Relaxed structures: TlW on amorphous HfO2

The learned potential PET-MAD made the oxide and the electrode by melting and quenching. DFT then relaxed the atoms toward forces of 0.1 eV/Å.

A periodic stack of oxide and electrode (Hf42O84Tl28W27), relaxed in r2SCAN:
181
Lattice="10.5 0 0 0 10.5 0 0 0 27.0527" pbc="T T T"
O 8.933 3.27 0.147
Hf 4.023 5.97 0.129
Hf 5.521 0.367 0.376
O 1.31 2.401 0.885
O 7.095 9.445 0.869
Hf 7.047 7.29 0.976
O 0.253 7.976 1.155
O 5.676 5.921 1.512
O 9.114 0.988 1.633
O 3.507 4.511 1.603
O 0.731 4.908 1.56
O 3.278 7.084 1.688
O 1.951 10.106 1.748
O 4.712 9.702 1.85
Hf 10.454 9.874 1.967
O 6.102 1.33 2.173
O 8.662 6.69 2.218
Hf 2.047 3.447 2.485
Hf 0.123 6.479 2.576
Hf 3.181 8.874 2.804
O 6.633 7.887 2.912
Hf 6.854 9.875 2.999
Hf 4.417 5.667 3.079
O 8.942 9.136 3.211
Hf 9.181 2.115 3.409
O 3.032 1.925 3.455
O 1.319 7.823 3.599
O 0.131 0.506 3.686
Hf 5.024 1.917 3.748
O 0.416 3.238 3.67
O 5.341 3.959 3.753
O 2.618 4.934 4.01
O 8.089 3.616 4.146
O 4.292 7.441 4.133
Hf 8.182 7.327 4.246
O 7.891 0.815 4.254
O 9.742 5.85 4.338
O 5.325 10.484 4.369
O 2.577 9.819 4.624
Hf 1.553 1.228 5.049
O 6.631 6.249 5.103
O 7.326 9.049 5.154
Hf 9.279 10.169 5.357
O 9.962 2.014 5.521
Hf 6.552 4.146 5.518
O 9.843 8.204 5.484
O 5.898 2.158 5.649
Hf 9.769 4.134 5.559
Hf 1.412 8.396 5.57
O 2.476 2.728 5.989
Hf 2.62 4.695 5.99
Hf 4.865 7.129 6.04
Hf 6.308 0.089 6.192
O 0.685 10.272 6.2
O 4.657 5.061 6.252
O 2.806 7.016 6.255
O 0.763 4.892 6.609
O 8.163 4.316 6.663
O 8.196 0.094 7.035
O 5.27 8.922 7.001
Tl 3.125 0.081 8.285
Tl 0.346 8.625 8.679
Tl 6.668 6.102 8.759
W 5.829 8.813 9.004
Tl 5.817 1.539 9.081
W 8.03 10.042 9.055
Tl 0.187 5.515 9.533
Tl 3.264 6.983 9.777
Tl 9.221 2.146 9.879
W 8.473 7.936 10.306
Tl 2.074 3.317 10.485
Tl 5.128 4.501 10.838
Tl 1.657 0.082 11.043
W 4.415 9.37 11.127
W 6.761 10.087 11.425
W 4.288 1.757 11.483
W 6.04 7.302 11.536
Tl 8.303 5.069 11.568
W 9.423 9.832 11.601
Tl 0.784 7.415 12.153
W 6.923 2.307 12.442
W 3.986 6.835 12.914
Tl 10.072 2.127 13.006
W 8.334 7.996 13.116
W 2.603 1.81 13.426
W 4.337 3.569 13.518
W 5.075 0.635 13.636
W 7.817 0.273 13.766
W 5.812 8.553 13.929
Tl 6.412 5.528 13.974
Tl 2.856 9.232 13.953
Tl 1.854 4.944 14.116
Tl 10.495 9.643 14.536
W 6.668 2.703 14.936
Tl 9.478 5.982 14.891
W 4.016 2.051 15.668
W 7.874 8.683 15.721
Tl 1.026 1.989 15.846
W 8.714 1.318 16.031
W 6.003 0.098 16.099
Tl 4.301 7.541 16.456
Tl 5.012 4.541 16.795
W 8.093 3.722 16.868
W 7.178 6.462 16.888
Tl 0.414 5.465 17.635
Tl 0.125 9.38 17.555
Tl 3.381 10.41 17.62
W 6.459 1.926 17.867
Tl 2.777 3.056 18.183
W 8.104 0.153 18.324
W 6.36 8.877 18.349
Tl 10.171 2.32 18.577
W 8.402 7.666 18.579
Tl 2.383 7.685 19.059
Tl 7.546 4.673 19.506
O 5.531 2.058 19.67
O 8.533 0.096 20.408
O 5.926 9.263 20.393
O 0.307 5.521 20.647
O 8.146 7.344 20.614
Hf 6.606 0.637 20.803
Hf 4.23 2.934 20.906
Hf 1.237 3.788 20.968
O 5.414 6.653 21.022
O 3.121 4.67 21.076
Hf 10.299 0.412 21.231
O 2.525 2.16 21.538
O 10.313 2.409 21.618
O 1.69 10.174 21.632
Hf 9.483 6.372 21.792
Hf 6.553 7.958 21.909
O 5.452 4.121 22.002
O 10.085 8.677 21.951
O 4.834 1.095 22.063
O 7.332 1.841 22.337
Hf 4.255 5.824 22.373
O 8.932 4.576 22.636
Hf 1.49 8.398 22.709
Hf 3.07 0.661 22.807
O 2.496 6.677 22.843
Hf 7.136 3.721 22.946
O 7.128 9.803 22.882
O 1.198 3.935 23.067
O 9.856 0.583 23.181
O 8.124 7.314 23.304
O 3.255 9.264 23.433
O 0.127 6.621 23.507
O 5.211 7.441 23.506
Hf 10.109 2.712 23.66
Hf 9.125 9.174 23.866
O 3.686 4.666 24.032
Hf 6.784 0.873 24.248
O 5.7 2.668 24.401
Hf 1.687 5.435 24.39
O 0.697 9.081 24.376
O 7.19 4.981 24.538
O 2.735 1.531 24.6
O 8.226 2.571 24.599
O 10.114 4.387 24.948
Hf 8.954 6.154 24.966
Hf 4.292 8.451 25.067
O 8.308 10.477 25.209
Hf 3.958 3.129 25.332
O 5.402 10.189 25.35
O 0.26 1.985 25.62
O 2.85 6.957 25.648
O 9.278 8.049 25.601
O 2.281 4.193 26.047
O 0.462 6.176 26.126
Hf 7.14 3.852 26.189
O 2.638 9.459 26.195
Hf 0.86 8.191 26.281
O 5.171 4.283 26.516
O 5.343 7.457 26.546
Hf 1.967 0.833 26.588
O 6.915 1.676 26.59
Hf 9.033 1.246 26.653
O 7.921 5.791 26.744
Hf 0.353 3.975 26.841
O 3.881 1.566 26.942
O 0.096 10.256 26.93

A periodic stack of oxide and electrode (Hf42O84Tl28W27), relaxed in r2SCAN:
181
Lattice="10.5 0 0 0 10.5 0 0 0 27.5136" pbc="T T T"
O 6.822 8.533 0.044
O 4.649 1.054 0.322
O 9.38 7.812 0.252
Hf 7.575 10.408 0.368
O 7.198 1.83 0.737
O 1.059 5.588 0.84
Hf 2.537 7.289 0.78
O 3.81 8.944 0.933
O 3.858 3.263 1.316
O 9.27 10.169 1.539
O 2.308 0.883 1.599
Hf 5.476 8.087 1.632
O 9.515 3.032 1.685
O 6.88 6.549 1.728
Hf 0.275 1.197 1.841
O 6.122 3.875 1.849
O 4.063 6.449 1.858
O 1.347 8.242 1.986
O 6.508 9.841 2.115
Hf 4.094 1.389 2.284
Hf 9.93 8.231 2.321
Hf 0.217 4.623 2.458
O 9.37 6.222 2.54
Hf 7.584 2.727 2.592
Hf 4.22 4.619 2.735
O 0.948 2.719 3.113
O 2.225 4.992 3.257
O 0.484 0.018 3.528
O 6.021 1.494 3.524
Hf 7.462 6.368 3.662
O 8.378 8.374 3.74
O 3.666 10.439 3.659
O 8.616 1.298 3.766
O 5.837 7.841 3.799
O 3.703 2.754 3.873
O 8.14 4.264 3.883
Hf 7.246 10.23 4.025
O 5.571 5.113 4.241
O 0.447 7.869 4.245
O 0.243 4.862 4.608
Hf 2.027 9.547 4.614
O 3.047 7.719 4.689
Hf 1.865 3.241 4.814
Hf 1.65 6.286 5.149
Hf 10.096 0.844 5.218
Hf 4.34 1.07 5.359
O 2.072 1.321 5.371
O 8.509 6.402 5.455
Hf 4.811 8.255 5.517
O 5.879 10.098 5.462
O 8.624 10.051 5.643
Hf 8.897 4.383 5.729
O 2.88 4.776 5.826
Hf 9.612 8.15 5.824
O 10.175 2.744 5.873
O 0.578 9.729 6.065
O 3.494 9.774 6.147
Hf 5.211 4.638 6.159
O 4.708 2.669 6.404
O 7.118 4.215 6.516
O 5.162 6.664 6.571
O 0.517 6.881 6.611
Tl 1.999 0.472 8.298
Tl 8.383 8.33 8.707
Tl 2.81 6.777 8.758
Tl 9.539 1.457 9.628
Tl 1.768 3.567 9.913
Tl 10.44 5.956 9.883
Tl 4.847 2.88 9.987
Tl 5.588 6.285 10.04
Tl 7.895 3.874 10.068
Tl 4.348 10.407 10.701
Tl 1.692 8.796 10.986
W 6.715 8.811 11.231
W 9.123 9.547 11.287
W 8.15 6.533 11.491
W 6.958 1.142 11.619
W 1.214 1.242 11.674
W 1.996 6.002 12.289
W 10.375 3.951 12.451
W 4.179 7.849 12.483
W 10.265 7.269 12.705
W 9.235 1.406 12.833
W 2.401 3.11 12.834
Tl 4.643 4.813 12.842
W 7.453 3.74 12.892
W 5.085 1.999 13.057
W 2.892 0.286 13.307
W 6.463 6.827 13.329
W 8.099 9.243 13.63
W 0.419 9.802 13.553
W 5.503 9.788 13.572
W 2.157 7.85 14.048
W 8.747 5.745 14.218
W 0.792 5.04 14.444
W 0.878 1.86 14.506
W 7.173 1.334 14.556
W 9.066 3.064 14.954
W 10.091 7.866 15.389
W 9.316 0.057 15.502
W 7.501 7.711 15.62
Tl 4.451 1.132 15.726
Tl 4.601 7.641 15.729
Tl 6.349 4.628 15.755
Tl 2.902 3.691 15.971
Tl 1.677 9.928 16.34
Tl 1.953 6.692 16.883
Tl 9.339 5.413 17.138
Tl 6.525 9.981 17.085
Tl 0.277 2.18 17.43
Tl 7.591 2.316 17.672
Tl 9.348 8.875 18.136
Tl 3.424 0.86 18.364
Tl 4.881 4.091 18.4
Tl 1.716 4.511 19.241
Tl 6.561 6.867 19.206
Tl 1.74 8.735 19.562
O 7.004 10.061 20.824
O 1.965 2.47 21.022
O 8.964 2.59 20.977
Hf 3.729 1.638 21.305
O 5.685 2.257 21.297
O 4.899 7.7 21.283
O 0.59 0.098 21.554
Hf 7.496 1.298 21.611
O 5.093 4.797 21.614
O 2.28 5.997 21.709
O 7.632 6.219 21.741
O 10.488 4.546 21.81
O 3.86 10.299 21.772
Hf 0.272 2.025 21.886
Hf 8.543 4.495 21.903
Hf 5.593 9.399 22.009
Hf 4.069 6.287 22.369
O 9.811 7.59 22.393
Hf 0.713 6.112 22.899
O 9.054 0.751 23.038
Hf 5.443 3.545 23.044
Hf 0.02 9.411 23.02
O 7.508 3.153 23.079
O 6.4 0.582 23.217
O 3.805 2.315 23.221
O 1.707 8.103 23.222
Hf 8.057 7.211 23.508
O 6.379 8.42 23.606
O 0.969 2.256 23.752
O 8.975 5.33 23.809
O 3.856 4.713 23.895
O 6.26 5.107 24.241
O 4.217 7.191 24.349
O 1.391 4.979 24.392
O 8.997 8.878 24.409
Hf 7.644 1.025 24.744
Hf 2.609 3.217 24.691
O 0.79 10.05 24.822
Hf 2.452 8.044 25.075
O 9.056 2.551 25.238
Hf 7.859 4.18 25.233
O 0.359 7.181 25.296
O 6.476 2.567 25.484
O 7.413 7.083 25.5
Hf 0.294 1.548 25.63
Hf 4.767 5.534 25.644
Hf 5.738 8.569 25.614
O 3.858 9.413 25.678
O 2.533 1.436 25.755
O 6.532 10.376 25.978
O 4.058 3.747 26.216
Hf 10.124 8.917 26.172
O 8.984 0.206 26.273
O 0.999 3.375 26.272
Hf 0.652 5.337 26.331
O 2.647 6.35 26.372
O 9.112 5.181 26.621
O 6.529 4.778 26.82
O 5.142 7.047 26.938
O 1.666 8.751 26.907
Hf 2.822 0.098 27.189
O 0.68 0.617 27.401
Hf 7.712 6.533 27.382
Hf 5.509 2.966 27.485

A periodic stack of oxide and electrode (Hf42O84Tl28W27), relaxed in r2SCAN:
181
Lattice="10.5 0 0 0 10.5 0 0 0 27.3507" pbc="T T T"
Hf 9.029 6.787 0.009
Hf 3.17 9.678 0.049
O 1.509 0.399 0.219
Hf 1.645 4.185 0.513
O 8.239 2.764 0.566
Hf 6.549 9.262 0.738
O 7.944 5.385 1.129
O 0.006 5.834 1.054
O 5.244 2.485 1.252
O 0.323 2.824 1.256
O 2.559 5.853 1.337
O 8.017 7.86 1.44
O 5.121 5.798 1.479
O 4.633 10.358 1.6
Hf 7.072 1.602 1.717
O 10.441 9.086 1.712
Hf 0.399 0.735 1.833
O 2.605 8.982 1.909
O 2.987 3.503 2.018
Hf 9.214 4.036 2.008
Hf 1.301 7.468 2.003
O 7.868 10.263 2.056
O 5.72 8.218 2.342
Hf 6.816 6.429 2.493
O 2.058 0.977 2.766
Hf 4.037 1.943 2.943
O 8.777 2.196 2.988
Hf 3.803 5.165 3.006
Hf 4.106 9.006 3.302
Hf 8.976 9.028 3.255
O 3.001 7.097 3.422
O 6.045 1.341 3.481
O 10.455 4.575 3.542
O 7.746 4.741 3.521
O 0.187 7.363 3.741
O 10.377 0.096 3.8
O 8.083 7.374 3.944
O 4.845 3.579 4.026
O 5.449 6.122 4.097
O 3.974 0.306 4.288
O 2.579 2.443 4.682
O 2.591 5.01 4.724
Hf 1.796 0.478 4.805
Hf 9.332 5.901 4.758
O 2.268 9.021 4.793
O 8.011 10.256 4.794
Hf 9.018 1.544 4.875
O 5.48 8.826 5.069
Hf 5.928 0.429 5.282
Hf 6.981 4.074 5.335
Hf 2.061 7.024 5.295
Hf 0.942 3.801 5.463
O 9.151 3.797 5.561
O 0.353 1.766 5.666
O 7.262 2.078 5.718
Hf 5.614 6.924 5.876
Hf 3.873 3.411 6.029
O 0.45 5.858 5.968
O 7.589 5.925 6
O 4.801 1.718 6.373
O 5.386 4.726 6.423
O 3.706 6.999 6.372
O 2.164 3.67 7.005
Tl 10.093 9.226 7.411
Tl 2.779 10.495 7.859
Tl 5.801 9.682 8.643
Tl 0.277 1.801 8.782
Tl 7.48 2.14 8.826
Tl 1.163 7.329 9.372
Tl 8.677 6.974 9.546
W 8.469 9.982 9.826
Tl 5.689 5.723 9.929
Tl 4.839 2.769 10.086
W 3.815 0.031 10.635
Tl 9.541 4.296 10.635
W 1.171 10.081 10.587
W 3.79 7.953 10.659
W 6.624 8.349 11.229
W 9.502 1.436 11.423
W 1.891 2.375 11.399
Tl 2.637 5.223 11.414
W 6.723 0.391 11.641
W 9.505 9.185 11.894
W 1.864 8.323 12.36
W 4.212 1.814 12.738
W 7.25 2.688 12.748
Tl 7.486 5.795 12.735
W 4.737 7.099 12.817
W 1.528 0.421 12.992
W 5.057 4.23 13.014
W 4.505 9.642 12.956
Tl 0.106 6.05 13.142
W 0.205 2.91 13.278
W 9.032 0.587 13.74
W 7.335 8.786 13.708
W 2.564 3.049 14.306
W 6.325 0.795 14.437
W 0.111 9.096 14.511
Tl 3.045 5.861 14.858
W 2.641 8.776 14.936
W 3.553 0.712 15.211
W 5.191 3.128 15.216
W 5.275 8.847 15.266
W 0.923 0.918 15.407
Tl 8.279 2.965 15.54
Tl 8.811 6.954 15.588
Tl 5.96 5.932 15.848
Tl 0.518 4.436 16.158
Tl 8.501 10.269 16.554
Tl 2.945 2.728 17.314
Tl 0.555 8.255 17.337
Tl 5.704 0.679 17.435
Tl 8.593 4.926 18.047
Tl 3.311 9.456 18.041
Tl 6.687 8.123 18.308
Tl 10.445 1.884 18.352
Tl 5.749 3.574 18.54
Tl 2.485 5.993 18.667
O 4.61 3.799 20.822
O 4.151 7.254 20.796
O 1.332 5.773 20.939
O 0.996 9.178 21.072
O 6.783 5.662 21.158
O 1.306 2.073 21.326
O 9.245 7.439 21.454
Hf 4.75 5.643 21.721
O 6.463 9.254 21.682
O 6.907 2.373 21.801
Hf 1.29 3.952 21.867
Hf 0.681 7.417 21.936
O 9.257 0.491 22.132
Hf 7.456 7.437 22.081
Hf 0.776 0.268 22.199
Hf 7.838 4.153 22.163
O 9.803 4.212 22.187
Hf 4.112 8.674 22.257
O 3.07 10.406 22.348
Hf 7.304 0.447 22.52
Hf 4.879 2.782 22.538
O 3.212 4.594 22.771
O 5.451 7.067 23.131
O 2.494 7.825 23.052
O 5.325 0.959 23.161
O 5.846 4.343 23.282
O 8.002 5.769 23.474
O 1.14 3.634 23.85
O 0.448 6.354 23.786
O 0.157 9.096 23.763
O 7.672 8.417 23.872
O 1.492 1.045 24.066
O 8.213 3.373 24.179
O 4.689 9.255 24.192
Hf 3.539 0.477 24.272
O 3.888 2.657 24.444
O 7.788 0.476 24.491
Hf 9.989 4.664 24.496
Hf 2.718 4.441 24.829
Hf 6.901 4.822 25.02
Hf 1.581 7.736 25.032
Hf 5.976 8.028 24.993
Hf 9.115 9.296 25.033
O 3.221 6.417 25.166
O 2.402 9.579 25.41
O 9.981 2.836 25.77
Hf 0.843 1.408 25.876
O 6.319 3.101 25.929
O 8.642 5.426 25.938
O 5.783 6.213 25.892
Hf 8.132 1.913 25.95
O 1.082 5.032 26.017
O 10.206 7.891 26.089
O 9.608 0.358 26.283
O 4.133 0.693 26.3
O 7.539 8.465 26.384
O 2.272 2.716 26.511
Hf 4.562 2.568 26.736
O 3.787 4.484 26.715
O 4.91 8.426 26.914
O 2.281 7.752 27.135
O 6.855 0.645 27.241
Hf 3.989 6.473 27.154

A periodic stack of oxide and electrode (Hf42O84Tl28W27), relaxed in r2SCAN:
181
Lattice="10.5 0 0 0 10.5 0 0 0 27.4731" pbc="T T T"
O 8.758 8.513 0.002
O 4.649 0.801 0.137
Hf 5.271 4.705 0.065
Hf 3.128 7.401 0.278
Hf 3.004 2.278 0.369
Hf 7.048 7.399 0.499
O 1.066 1.633 0.685
O 7.009 -0.001 0.917
O 8.865 6.238 0.934
O 8.771 3.067 1.013
O 5.09 8.056 1.094
O 2.791 9.323 1.082
O 1.318 6.783 1.197
Hf 6.834 2.066 1.482
O 3.835 5.793 1.463
O 4.946 3.162 1.585
O 6.47 5.591 1.554
O 0.405 9.709 1.741
Hf 4.81 10.04 1.675
O 2.42 3.635 1.947
Hf 8.878 9.7 1.898
O 3.189 1.139 2.226
Hf 8.526 4.754 2.189
O 7.468 8.222 2.371
Hf 1.83 5.498 2.606
O 8.478 0.84 2.898
O 5.674 1.016 2.938
O 10.392 4.394 2.939
O 7.3 3.297 2.992
Hf 1.901 10.266 3.02
Hf 5.222 5.858 3.182
Hf 3.76 2.821 3.379
O 4.033 9.583 3.55
O 3.286 6.342 3.845
O 0.905 1.277 3.893
O 7.554 5.68 3.867
O 9.367 8.919 3.857
O 0.826 6.53 4.237
O 5.157 4.179 4.26
Hf 0.353 3.088 4.407
O 5.57 7.38 4.433
Hf 7.591 7.778 4.356
O 2.238 3.997 4.454
O 1.819 9.029 4.684
Hf 5.244 0.376 4.936
Hf 8.505 0.568 4.886
O 7.024 9.669 4.919
O 3.783 1.676 4.96
O 9.003 2.613 4.995
Hf 7.115 3.613 5.004
Hf 3.737 8.157 5.115
O 6.719 1.691 5.544
Hf 0.036 8.41 5.49
Hf 1.863 5.689 5.68
O 8.766 7.267 5.925
O 0.262 4.359 6.142
O 9.818 10.177 6.094
O 4.535 9.525 6.231
O 7.722 4.702 6.515
O 3.288 6.802 6.492
O 0.594 6.888 6.8
Hf 9.41 5.616 6.982
Tl 0.572 1.388 7.898
Tl 4.572 4.8 8.323
Tl 4.206 8.354 8.842
Tl 1.151 8.945 8.928
Tl 8.89 3.187 9.285
Tl 9.78 6.335 9.849
Tl 8.965 10.254 9.902
Tl 2.816 2.478 9.975
Tl 6.449 6.599 10.13
Tl 2.368 5.661 10.842
Tl 5.599 2.912 11.147
W 6.673 9.548 11.404
Tl 3.598 9.782 11.519
W 0.83 0.796 11.631
W 0.312 3.425 11.746
W 0.6 8.322 11.814
W 8.044 4.839 11.927
W 8.507 2.17 12.105
W 8.328 7.782 12.108
W 10.424 5.92 12.745
W 9.207 10.229 12.932
W 5.517 7.999 13.079
W 5.874 0.712 13.157
W 3.071 1.789 13.155
Tl 4.601 5.16 13.391
W 2.559 7.328 13.475
W 6.921 3.447 13.742
W 1.74 4.181 13.723
W 1.524 9.927 13.704
W 0.272 1.911 13.972
W 7.7 6.36 14.174
W 9.363 4.105 14.355
W 10.031 7.828 14.423
W 7.129 9.463 14.492
W 4.198 9.71 14.513
W 8.202 1.424 14.902
W 1.443 6.28 15.395
W 2.458 1.115 15.468
W 10.082 10.237 15.673
Tl 5.16 2.143 15.762
Tl 5.133 7.107 15.977
W 1.914 8.767 15.96
Tl 2.441 3.86 16.665
Tl 7.395 4.412 16.678
Tl 8.068 8.154 16.803
Tl 10.143 2.431 16.891
Tl 4.375 9.912 17.609
Tl 7.365 0.756 17.745
Tl 0.032 7.402 18.027
Tl 3.05 6.664 18.207
Tl 1.322 10.452 18.202
Tl 5.326 4.3 19.24
Tl 9.411 4.554 19.304
Tl 1.492 2.667 19.471
Tl 6.315 8.307 19.507
O 8.987 1.706 20.114
O 10.41 9.005 20.474
Hf 10.247 0.381 20.916
O 5.411 2.358 21.142
O 7.61 3.976 21.235
Hf 7.349 1.983 21.338
O 1.514 6.242 21.427
O 3.69 8.405 21.418
O 5.569 5.962 21.462
Hf 10.346 7.416 21.705
O 6.129 10.149 21.745
O 3.147 4.372 21.789
Hf 3.67 6.458 21.759
O 8.24 7.681 21.801
O 8.634 0.19 22.116
O 3.07 1.103 22.064
Hf 7.42 5.71 22.341
Hf 1.117 4.396 22.37
O 9.618 5.582 22.443
Hf 4.212 9.985 22.434
Hf 4.165 2.818 22.612
O 0.543 0.807 22.721
Hf 7.328 9.113 22.989
O 7.44 2.017 23.345
O 10.17 3.213 23.269
O 0.517 8.201 23.292
O 6.689 7.182 23.686
O 2.35 3.105 23.836
O 3.591 6.75 23.789
Hf 9.389 1.342 23.856
O 5.392 9.257 24.048
O 2.709 9.616 23.951
Hf 2.053 1.061 24.122
O 5.129 3.803 24.061
O 7.612 4.678 24.111
O 1.176 5.363 24.099
O 4.269 1.208 24.162
O 8.45 9.969 24.517
Hf 9.542 4.821 24.612
Hf 1.899 7.819 24.626
Hf 6.681 2.949 25.025
O 9.496 6.742 25.191
Hf 5.341 7.276 25.153
O 0.333 1.048 25.358
O 8.815 2.683 25.442
Hf 2.68 4.591 25.427
O 6.444 0.953 25.699
Hf 4.591 10.434 25.69
O 3.719 8.443 26.015
O 2.64 0.659 26.202
O 1.807 6.372 26.24
O 4.134 5.908 26.281
O 0.853 8.597 26.264
O 6.347 8.724 26.355
Hf 7.817 10.138 26.407
O 4.037 3.416 26.518
O 6.508 6.13 26.488
O 1.604 3.407 26.568
O 10.017 4.717 26.605
Hf 10.261 6.794 26.972
Hf 10.141 2.694 27.051
O 6.628 3.275 27.08
Hf 0.935 10.341 27.231
O 9.408 0.491 27.407

A periodic stack of oxide and electrode (Hf42O84Tl28W27), relaxed in r2SCAN:
181
Lattice="10.5 0 0 0 10.5 0 0 0 27.1768" pbc="T T T"
Hf 1.395 1.542 0.228
Hf 10.394 8.848 0.421
Hf 7.9 1.434 0.608
O 9.867 2.293 0.626
O 7.985 5.338 0.649
O 5.909 2.304 0.791
O 1.304 10.185 1.085
O 9.004 10.237 1.153
O 0.265 4.711 1.319
O 9 7.648 1.292
O 6.492 10.372 1.561
O 6.641 7.472 1.688
O 3.952 9.494 1.728
O 2.627 5.62 1.78
O 1.008 7.768 1.754
O 5.799 4.761 1.896
O 1.46 2.316 2.11
O 7.949 2.835 2.226
Hf 7.951 9.004 2.444
Hf 9.985 3.171 2.56
Hf 7.433 5.812 2.573
O 4.169 1.525 2.76
Hf 5.791 2.917 2.771
Hf 2.225 9.109 2.76
Hf 1.035 5.954 2.888
Hf 5.215 10.365 3.217
O 9.332 5.053 3.286
O 1.602 0.197 3.81
Hf 2.544 2.37 3.76
O 1.33 4.08 3.888
O 9.242 9.621 3.877
O 4.244 3.628 4.022
O 6.464 1.474 4.067
O 9.546 1.877 4.094
O 8.098 7.174 4.071
O 1.702 7.569 4.141
O 6.593 9.225 4.163
O 3.856 9.322 4.291
O 6.968 4.54 4.357
O 5.135 6.538 5.03
Hf 0.063 0.42 5.068
Hf 8.675 5.539 5.315
O 0.247 5.844 5.289
Hf 7.86 2.177 5.397
O 1.455 2.102 5.489
Hf 8.162 8.907 5.545
Hf 5.002 4.664 5.564
Hf 4.713 8.251 5.761
O 9.418 3.626 5.871
O 8.424 0.429 6.042
Hf 1.065 4.052 6.107
O 10.402 9.1 6.059
Hf 1.01 7.488 6.15
O 6.13 3.025 6.307
O 3.089 4.4 6.253
O 8.664 7.178 6.555
O 2.926 7.733 6.574
O 6.414 8.779 6.764
Tl 3.86 1.432 7.054
W 6.794 3.827 7.955
W 9.234 3.94 7.971
Tl 0.452 1.309 8.089
W 3.231 4.303 8.367
W 8.325 6.388 8.352
W 3.268 7.21 8.543
W 5.717 8.327 8.663
W 0.818 5.785 8.99
Tl 3.06 9.989 9.15
W 5.675 5.854 9.184
Tl 5.947 0.55 9.521
Tl 8.803 9.991 9.488
W 8.38 2.418 9.91
W 3.093 2.378 10.129
W 0.692 3.514 10.129
W 5.661 3.295 10.163
W 9.702 7.39 10.312
W 8.39 4.893 10.566
W 3.2 5.199 10.7
W 1.906 7.77 10.806
W 7.104 7.782 10.844
Tl 0.839 0.182 11.127
W 4.443 7.815 11.088
W 5.759 5.496 11.841
W 0.385 5.696 11.817
Tl 4.065 0.142 12.33
W 7.279 3.19 12.393
Tl 7.478 0.032 12.45
W 4.418 3.117 12.502
W 1.972 3.757 12.529
Tl 9.971 2.416 12.716
W 8.226 6.09 12.763
W 3.466 5.978 13.056
Tl 9.855 8.614 13.271
Tl 5.885 7.93 13.735
Tl 2.33 8.504 13.936
W 5.96 4.652 14.302
W 8.412 4.163 14.554
Tl 1.392 0.795 14.799
Tl 0.683 5.391 14.777
Tl 6.162 1.81 14.918
Tl 3.18 3.333 15.224
Tl 8.175 7.009 15.649
Tl 8.519 10.327 15.744
Tl 4.277 6.245 16.039
Tl 4.832 9.634 16.137
Tl 9.949 2.829 16.631
Tl 6.917 4.415 17.21
Tl 1.747 7.472 17.275
Tl 4.751 2.117 17.927
Tl 1.959 3.733 18.166
Tl 9.651 5.707 18.32
Tl 7.069 8.23 18.43
Tl 4.478 5.619 19.257
O 2.414 2.087 20.514
O 9.012 4.439 20.589
O 8.721 8.115 20.629
O 0.639 6.329 20.911
O 5.42 7.768 20.978
O 10.387 10.318 21.041
O 7.565 1.978 21.079
O 5.199 3.065 21.145
Hf 7.192 3.993 21.116
O 2.083 8.789 21.106
O 4.025 0.038 21.23
Hf 1.859 0.335 21.19
O 6.864 10.014 21.251
Hf 0.031 8.107 21.524
Hf 5.703 1.122 21.821
Hf 8.65 0.444 21.912
O 3.158 5.085 21.878
Hf 4.039 8.666 21.929
Hf 3.242 3.148 21.985
Hf 10.272 5.017 22.026
O 6.828 5.838 21.972
Hf 7.248 7.955 21.958
O 0.93 3.349 22.389
O 9.241 6.73 22.796
O 1.868 0.653 23.13
O 7.828 3.862 23.077
O 8.37 9.346 23.174
O 4.39 1.866 23.251
O 7.001 1.009 23.427
O 9.564 1.504 23.394
O 0.477 8.585 23.451
O 5.271 9.235 23.511
O 3.063 7.85 23.599
Hf 2.814 5.681 23.733
O 0.836 5.752 23.758
O 4.856 5.936 23.838
Hf 6.816 5.487 24.004
O 2.804 3.542 24.148
Hf 0.803 2.384 24.179
O 6.86 7.542 24.17
Hf 8.017 2.412 24.586
Hf 1.832 9.543 24.616
Hf 10.094 7.103 24.745
Hf 7.081 9.786 24.711
O 9.784 3.447 24.909
O 6.057 3.575 24.947
Hf 4.734 7.622 25.049
Hf 4.358 2.441 25.221
O 8.487 5.804 25.383
O 0.968 0.726 25.527
O 5.547 0.786 25.587
O 8.113 0.705 25.83
O 3.131 6.348 25.757
O 3.526 9.225 25.816
O 0.87 8.42 25.901
O 8.812 8.443 25.939
O 5.932 6.112 26.189
O 0.405 5.942 26.306
O 6.057 8.778 26.339
O 1.341 3.366 26.39
O 7.858 3.191 26.542
O 4.082 3.976 26.707
Hf 9.675 4.395 26.734
O 3.346 1.333 26.787
Hf 7.515 7.223 26.909
Hf 6.099 4.25 27.1
Hf 2.306 5.095 27.083
Hf 4.662 10.279 27.1
